Relaxed structures: Fm-3m TiN(100) on Ia-3 Gd2O3(110)

9 cells of TiN(100) on 1 of Gd2O3(110), with [011] along [1-1-1]; the film is strained by +3.4% and −2.5% in the plane and +0.0% along its normal. The learned potential PET-MAD placed the film on the substrate, for up to three pairs of terminations. DFT then relaxed up to 6 Å on each side of the interface, with the rest of the substrate held and the rest of the film rigid, and the same atoms of each slab alone.

The interface (40 Gd, 54 N, 60 O and 54 Ti atoms), relaxed in r2SCAN+rVV10:
208
Lattice="9.281 0 0 -3.0936 8.7502 0 0 0 43.2" pbc="T T F"
O 5.227 0.868 6.654
Gd 1.771 5.185 6.726
O 5.501 8.121 6.693
O 3.972 5.198 6.772
Gd 4.447 2.975 6.92
O -0.416 5.6 6.884
Gd -1.784 7.336 6.924
O 2.098 3.131 6.998
Gd 7.387 1.198 7.076
O 6.569 3.303 7.06
Gd 4.451 6.703 8.273
O -0.764 8.646 8.252
O 2.084 6.516 8.395
O -0.491 2.303 8.546
Gd -1.507 4.33 8.51
Gd 1.518 8.736 8.574
O 6.686 6.398 8.681
O 6.862 0.111 8.919
Gd 1.705 2.024 8.854
O 4.056 2.179 8.921
O 6.68 3.291 10.317
O 4.108 5.671 10.294
Gd -1.333 7.495 10.276
O -0.475 5.331 10.406
Gd 7.919 1.392 10.482
Gd 1.743 5.739 10.491
O 2.074 3.516 10.554
O 0.834 7.917 10.639
O 0.865 0.794 10.654
Gd 4.456 3.443 10.713
O 3.95 8.743 12.003
Gd 7.54 4.512 12.085
O -2.355 6.801 12.097
O 3.833 1.873 12.228
Gd 1.547 2.188 12.322
Gd 4.641 6.563 12.322
O -0.739 2.502 12.417
O 2.355 6.324 12.547
O 5.331 4.383 12.642
Gd 1.741 8.613 12.56
Gd 7.928 0.957 13.979
O 1.01 0.875 14.145
O 2.238 3.554 14.051
O -0.856 5.189 14.063
Gd 4.447 3.007 14.217
Gd -1.741 7.382 14.217
O 0.489 7.807 14.288
O 5.699 1.107 14.383
O 5.177 7.485 14.37
Gd 1.353 5.606 14.454
O 5.448 4.3 15.792
O 8.271 2.14 15.886
Gd 1.353 2.325 15.874
O 2.605 6.7 16.017
Gd 4.641 0 16.111
Gd -1.547 4.375 16.111
O 3.582 2.05 16.206
Gd 4.835 6.426 16.349
O -2.083 6.61 16.336
O 0.739 4.45 16.43
Gd 4.835 3.144 17.768
O 0.489 7.643 17.84
O 5.699 0.943 17.934
O 1.01 1.265 17.852
Gd 7.928 1.368 18.006
Gd 1.741 5.743 18.006
O 5.177 7.875 18.077
O 7.043 3.562 18.159
O 3.95 5.196 18.172
Gd -1.741 7.794 18.243
O 0.819 4.361 19.537
Gd 4.441 0.154 19.679
O 3.847 2.422 19.686
O 6.922 6.242 19.817
Gd 1.549 2.192 19.858
Gd 4.643 6.572 19.894
O 2.372 6.901 19.958
Gd -1.357 4.206 20.119
O 8.527 1.916 20.166
O -0.885 8.734 20.236
Gd 1.788 5.343 21.518
O 5.305 0.856 21.703
O 4.131 5.254 21.667
O 2.08 3.114 21.843
Gd -1.737 7.348 21.819
O 5.34 7.91 21.756
Gd 4.431 3.052 21.864
O 6.717 3.409 21.933
O -0.467 5.489 21.93
Gd 7.537 1.235 22.172
O 2.164 6.606 23.243
O -0.691 8.626 23.263
Gd 4.423 6.737 23.455
Gd -1.392 4.362 23.56
Gd 1.543 8.657 23.629
Gd 1.724 1.878 23.657
O -0.428 2.359 23.652
O 6.809 0.068 24.046
O 3.815 2.506 23.972
O 6.476 5.998 23.957
N 1.736 1.364 26.04
Ti 3.497 2.802 26.028
N -1.337 4.282 26.014
N 1.739 4.289 26.016
N 4.898 1.311 26.11
N 4.855 4.287 26.075
Ti 6.398 5.784 26.051
N 1.71 7.219 26.079
N 4.832 7.178 26.056
Ti 3.426 8.704 26.13
N 7.958 1.37 26.216
Ti 0.123 2.792 26.227
N -1.337 7.205 26.157
Ti 6.394 2.807 26.286
Ti 3.194 5.729 26.262
Ti 0.233 5.76 26.272
Ti -2.891 8.637 26.288
Ti 0.109 8.616 26.323
Ti 1.767 1.405 28.232
Ti 4.844 1.358 28.248
N 0.196 2.823 28.226
N 3.328 2.818 28.172
N 6.395 2.823 28.236
Ti 1.776 4.238 28.223
Ti -1.351 4.292 28.224
Ti 4.842 4.287 28.235
N 0.215 5.735 28.226
N 3.291 5.731 28.22
N 6.391 5.733 28.193
Ti 4.846 7.161 28.242
N -2.885 8.655 28.24
N 3.314 8.651 28.223
Ti 7.934 1.341 28.299
Ti -1.368 7.18 28.282
Ti 1.775 7.22 28.254
N 0.197 8.652 28.263
Ti 0.218 2.823 30.307
Ti 3.302 2.815 30.311
Ti 6.396 2.822 30.318
N 1.759 4.277 30.349
Ti 0.203 5.732 30.313
Ti 3.299 5.734 30.303
Ti 6.394 5.736 30.323
Ti -2.884 8.648 30.32
Ti 0.214 8.653 30.321
Ti 3.299 8.651 30.33
N 1.757 1.36 30.359
N 4.853 1.362 30.367
N 7.946 1.364 30.384
N -1.34 4.278 30.359
N 4.847 4.277 30.356
N -1.342 7.192 30.376
N 1.756 7.189 30.365
N 4.848 7.192 30.363
N 0.208 2.82 32.438
N 3.302 2.82 32.438
N 6.395 2.82 32.438
N 0.208 5.736 32.438
N 3.302 5.736 32.438
N 6.395 5.736 32.438
N -2.886 8.653 32.438
N 0.208 8.653 32.438
N 3.302 8.653 32.438
Ti 1.756 1.36 32.465
Ti 4.85 1.36 32.465
Ti 7.944 1.36 32.465
Ti -1.337 4.276 32.465
Ti 1.756 4.276 32.465
Ti 4.85 4.276 32.465
Ti -1.337 7.193 32.465
Ti 1.756 7.193 32.465
Ti 4.85 7.193 32.465
Ti 0.207 2.817 34.544
Ti 3.301 2.817 34.544
Ti 6.395 2.817 34.544
Ti 0.208 5.734 34.544
Ti 3.301 5.734 34.544
Ti 6.395 5.734 34.544
Ti -2.886 8.651 34.544
Ti 0.208 8.651 34.544
Ti 3.301 8.651 34.544
N 1.754 1.361 34.562
N 4.848 1.361 34.562
N 7.942 1.361 34.562
N -1.339 4.277 34.562
N 1.754 4.277 34.562
N 4.848 4.277 34.562
N -1.339 7.194 34.562
N 1.754 7.194 34.562
N 4.848 7.194 34.562
Ti 1.753 1.361 36.538
Ti 4.847 1.361 36.538
Ti 7.941 1.361 36.538
Ti -1.34 4.277 36.538
Ti 1.753 4.277 36.538
Ti 4.847 4.277 36.538
Ti -1.34 7.194 36.538
Ti 1.753 7.194 36.538
Ti 4.847 7.194 36.538
N 0.208 2.821 36.713
N 3.302 2.821 36.713
N 6.396 2.821 36.713
N 0.208 5.737 36.713
N 3.302 5.737 36.713
N 6.395 5.737 36.713
N -2.885 8.654 36.713
N 0.208 8.654 36.713
N 3.302 8.654 36.713

The strained slab of Fm-3m TiN(100) alone (54 N and 54 Ti atoms), relaxed in r2SCAN+rVV10:
108
Lattice="9.281 0 0 -3.0936 8.7502 0 0 0 24" pbc="T T F"
N 1.732 1.363 6.682
N 4.825 1.363 6.682
N 7.919 1.363 6.682
N -1.362 4.279 6.682
N 1.732 4.279 6.682
N 4.826 4.28 6.682
N -1.362 7.196 6.682
N 1.732 7.196 6.682
N 4.826 7.196 6.682
Ti 0.185 2.821 6.851
Ti 3.279 2.821 6.851
Ti 6.372 2.821 6.851
Ti 0.185 5.738 6.851
Ti 3.279 5.738 6.851
Ti 6.372 5.738 6.851
Ti -2.909 8.654 6.851
Ti 0.185 8.655 6.851
Ti 3.279 8.654 6.851
N 0.185 2.821 8.824
N 3.279 2.821 8.824
N 6.373 2.821 8.824
N 0.185 5.738 8.824
N 3.279 5.738 8.824
N 6.372 5.738 8.824
N -2.909 8.655 8.824
N 0.185 8.655 8.824
N 3.279 8.655 8.824
Ti 1.732 1.363 8.866
Ti 4.826 1.363 8.866
Ti 7.919 1.363 8.866
Ti -1.362 4.28 8.866
Ti 1.732 4.28 8.866
Ti 4.826 4.28 8.866
Ti -1.362 7.196 8.866
Ti 1.732 7.196 8.866
Ti 4.826 7.197 8.866
Ti 0.185 2.822 10.92
Ti 3.279 2.821 10.919
Ti 6.372 2.821 10.919
Ti 0.185 5.738 10.919
Ti 3.279 5.738 10.919
Ti 6.372 5.738 10.92
Ti -2.909 8.655 10.919
Ti 0.185 8.655 10.919
Ti 3.279 8.655 10.92
N 1.732 1.363 10.973
N 4.826 1.363 10.973
N 7.919 1.363 10.973
N -1.362 4.28 10.973
N 1.732 4.28 10.973
N 4.826 4.28 10.973
N -1.362 7.197 10.973
N 1.732 7.197 10.973
N 4.826 7.197 10.973
N 0.184 2.823 13.042
N 3.278 2.823 13.042
N 6.372 2.823 13.042
N 0.184 5.74 13.042
N 3.278 5.74 13.042
N 6.372 5.74 13.042
N -2.909 8.656 13.042
N 0.184 8.656 13.042
N 3.278 8.656 13.042
Ti 1.732 1.363 13.069
Ti 4.826 1.363 13.069
Ti 7.92 1.363 13.069
Ti -1.361 4.279 13.069
Ti 1.732 4.279 13.069
Ti 4.826 4.279 13.069
Ti -1.361 7.196 13.069
Ti 1.732 7.196 13.069
Ti 4.826 7.196 13.069
Ti 0.184 2.821 15.148
Ti 3.277 2.821 15.148
Ti 6.371 2.821 15.148
Ti 0.184 5.737 15.148
Ti 3.277 5.737 15.148
Ti 6.371 5.737 15.148
Ti -2.91 8.654 15.148
Ti 0.184 8.654 15.148
Ti 3.277 8.654 15.148
N 1.73 1.364 15.167
N 4.824 1.364 15.167
N 7.918 1.364 15.167
N -1.363 4.28 15.167
N 1.73 4.28 15.167
N 4.824 4.28 15.167
N -1.363 7.197 15.167
N 1.73 7.197 15.167
N 4.824 7.197 15.167
Ti 1.729 1.364 17.143
Ti 4.823 1.364 17.143
Ti 7.917 1.364 17.143
Ti -1.364 4.28 17.143
Ti 1.729 4.28 17.143
Ti 4.823 4.28 17.143
Ti -1.364 7.197 17.143
Ti 1.729 7.197 17.143
Ti 4.823 7.197 17.143
N 0.184 2.824 17.318
N 3.278 2.824 17.318
N 6.372 2.824 17.318
N 0.184 5.74 17.318
N 3.278 5.74 17.318
N 6.372 5.74 17.318
N -2.909 8.657 17.318
N 0.184 8.657 17.318
N 3.278 8.657 17.318

The interface (40 Gd, 54 N, 60 O and 54 Ti atoms), relaxed in r2SCAN+rVV10:
208
Lattice="9.281 0 0 -3.0936 8.7502 0 0 0 43.2" pbc="T T F"
O 0.876 4.303 6.647
O 3.855 2.333 6.713
Gd 4.344 0.209 6.846
O 6.716 5.975 6.878
O 2.48 7.079 6.926
Gd 1.564 2.264 7.021
Gd 4.66 6.597 7.036
O 2.286 0.023 7.248
O -0.645 2.017 7.218
Gd -1.237 4.229 7.183
Gd 1.751 5.41 8.34
O 5.322 0.85 8.629
O 4.087 5.288 8.618
Gd -1.749 7.345 8.631
O 5.312 7.934 8.554
Gd 4.469 3.035 8.722
O 2.132 3.162 8.921
O 6.683 3.417 8.852
O -0.466 5.474 8.866
Gd 7.563 1.28 8.953
O 2.097 6.539 10.345
O -0.739 8.64 10.265
Gd 4.433 6.73 10.391
O -0.471 2.337 10.523
Gd 4.632 0 10.616
Gd -1.538 4.38 10.604
O 6.663 6.421 10.664
Gd 1.75 2.035 10.83
O 4.095 2.215 10.839
O 6.93 0.077 10.922
Gd -1.353 7.519 12.204
O 6.676 3.268 12.276
O 4.104 5.64 12.289
Gd 7.928 1.368 12.442
O -0.489 5.319 12.37
Gd 1.741 5.743 12.442
O 2.084 3.5 12.514
O 0.856 0.821 12.608
O 0.856 7.937 12.595
Gd 4.447 3.418 12.679
O 3.95 8.743 14.017
Gd 7.54 4.512 14.099
O -2.355 6.801 14.111
O 3.833 1.873 14.242
Gd 1.547 2.188 14.336
Gd 4.641 6.563 14.336
O -0.739 2.502 14.431
O 2.355 6.324 14.561
Gd 1.741 8.613 14.574
O 5.331 4.383 14.656
Gd 7.928 0.957 15.993
O 2.238 3.554 16.065
O -0.856 5.189 16.078
O 1.01 0.875 16.159
Gd 4.447 3.007 16.231
Gd -1.741 7.382 16.231
O 0.489 7.807 16.302
O 5.699 1.107 16.397
O 5.177 7.485 16.384
Gd 1.353 5.606 16.468
O 5.448 4.3 17.806
O 8.271 2.14 17.9
Gd 1.353 2.325 17.888
O 2.605 6.7 18.031
Gd 4.641 0 18.125
Gd -1.547 4.375 18.125
O 3.582 2.05 18.22
O 0.739 4.45 18.445
Gd 4.835 6.426 18.363
O -2.083 6.61 18.35
O 1.008 1.246 19.847
Gd 4.843 3.144 19.796
O 0.467 7.64 19.845
O 5.681 0.942 19.954
Gd 7.911 1.333 19.98
Gd 1.766 5.762 20.004
O 5.176 7.835 20.132
O 7.069 3.578 20.21
O 3.965 5.188 20.185
Gd -1.77 7.783 20.239
O 0.895 4.396 21.567
Gd 4.409 0.121 21.674
O 3.792 2.417 21.691
Gd 1.506 2.199 21.898
O 6.94 6.227 21.872
O 8.547 1.856 22.037
Gd 4.62 6.449 22.017
O 2.397 6.907 21.973
O 2.199 0.052 22.221
Gd -1.286 4.21 22.211
Gd 1.738 5.321 23.516
O 5.264 0.778 23.633
O 3.939 4.981 23.583
Gd 4.636 2.93 23.75
O 6.779 3.213 23.698
Gd -1.773 7.444 23.674
Gd 7.429 1.005 23.779
O 5.324 7.786 23.828
O 1.228 3.154 23.993
O -0.349 5.858 24.016
Ti 1.014 3.147 25.878
N 0.071 1.308 26.015
N 1.816 5.218 26.022
N 6.656 0.341 26.12
N 2.896 2.261 26.069
Ti -0.112 6.093 26.119
N -1.98 7.142 26.087
N 0.771 8.101 26.105
N 5.534 3.27 26.154
N -0.953 4.212 26.196
N 4.546 6.189 26.209
Ti 5.4 8.014 26.192
Ti 2.007 0.379 26.304
Ti 4.772 1.181 26.269
Ti 7.434 2.446 26.314
Ti 3.698 4.353 26.295
Ti 6.425 5.184 26.309
Ti 2.653 7.176 26.312
N 1.979 0.342 28.249
Ti 0.083 1.339 28.237
N 0.957 3.237 28.194
N -0.09 6.165 28.226
N 5.431 8.117 28.241
Ti 6.656 0.348 28.269
N 4.727 1.293 28.259
Ti 2.827 2.303 28.255
N 7.476 2.297 28.28
Ti 5.561 3.242 28.287
Ti -0.889 4.219 28.291
N 3.689 4.238 28.271
Ti 1.774 5.17 28.253
N 6.449 5.196 28.263
Ti 4.548 6.185 28.317
Ti -1.966 7.148 28.252
N 2.659 7.139 28.261
Ti 0.767 8.087 28.279
Ti 1.983 0.333 30.327
Ti 4.729 1.313 30.338
Ti 7.487 2.278 30.343
Ti 3.696 4.222 30.337
Ti 6.449 5.201 30.345
Ti -0.084 6.161 30.34
Ti 2.658 7.143 30.344
Ti 5.416 8.12 30.338
N 6.622 0.335 30.392
N 0.095 1.313 30.374
N 2.836 2.283 30.38
Ti 0.959 3.253 30.361
N 5.592 3.255 30.399
N -0.936 4.222 30.392
N 1.807 5.196 30.38
N 4.553 6.177 30.408
N -1.973 7.141 30.386
N 0.776 8.111 30.389
N 1.982 0.337 32.462
Ti 6.621 0.337 32.489
Ti 0.09 1.31 32.489
N 4.732 1.309 32.462
Ti 2.84 2.282 32.489
N 7.482 2.281 32.462
N 0.951 3.253 32.462
Ti 5.59 3.254 32.489
Ti -0.942 4.226 32.489
N 3.701 4.226 32.462
Ti 1.808 5.199 32.489
N 6.451 5.198 32.462
N -0.08 6.17 32.462
Ti 4.558 6.171 32.489
Ti -1.973 7.143 32.489
N 2.67 7.142 32.462
Ti 0.777 8.115 32.489
N 5.42 8.115 32.462
Ti 1.98 0.335 34.568
N 6.622 0.336 34.587
N 0.091 1.308 34.587
Ti 4.73 1.308 34.568
N 2.841 2.28 34.587
Ti 7.48 2.28 34.568
Ti 0.949 3.252 34.568
N 5.591 3.253 34.587
N -0.94 4.225 34.587
Ti 3.699 4.224 34.568
N 1.81 5.197 34.587
Ti 6.449 5.197 34.568
Ti -0.082 6.169 34.568
N 4.56 6.169 34.587
N -1.971 7.141 34.587
Ti 2.668 7.141 34.568
N 0.779 8.114 34.587
Ti 5.418 8.113 34.568
Ti 6.623 0.335 36.563
Ti 0.092 1.307 36.563
Ti 2.842 2.279 36.563
Ti 5.591 3.252 36.563
Ti -0.94 4.224 36.563
Ti 1.81 5.196 36.563
Ti 4.56 6.168 36.563
Ti -1.971 7.141 36.563
Ti 0.779 8.113 36.563
N 1.983 0.337 36.738
N 4.733 1.309 36.738
N 7.483 2.282 36.738
N 0.952 3.254 36.738
N 3.702 4.226 36.738
N 6.452 5.198 36.738
N -0.079 6.171 36.738
N 2.671 7.143 36.738
N 5.42 8.115 36.738
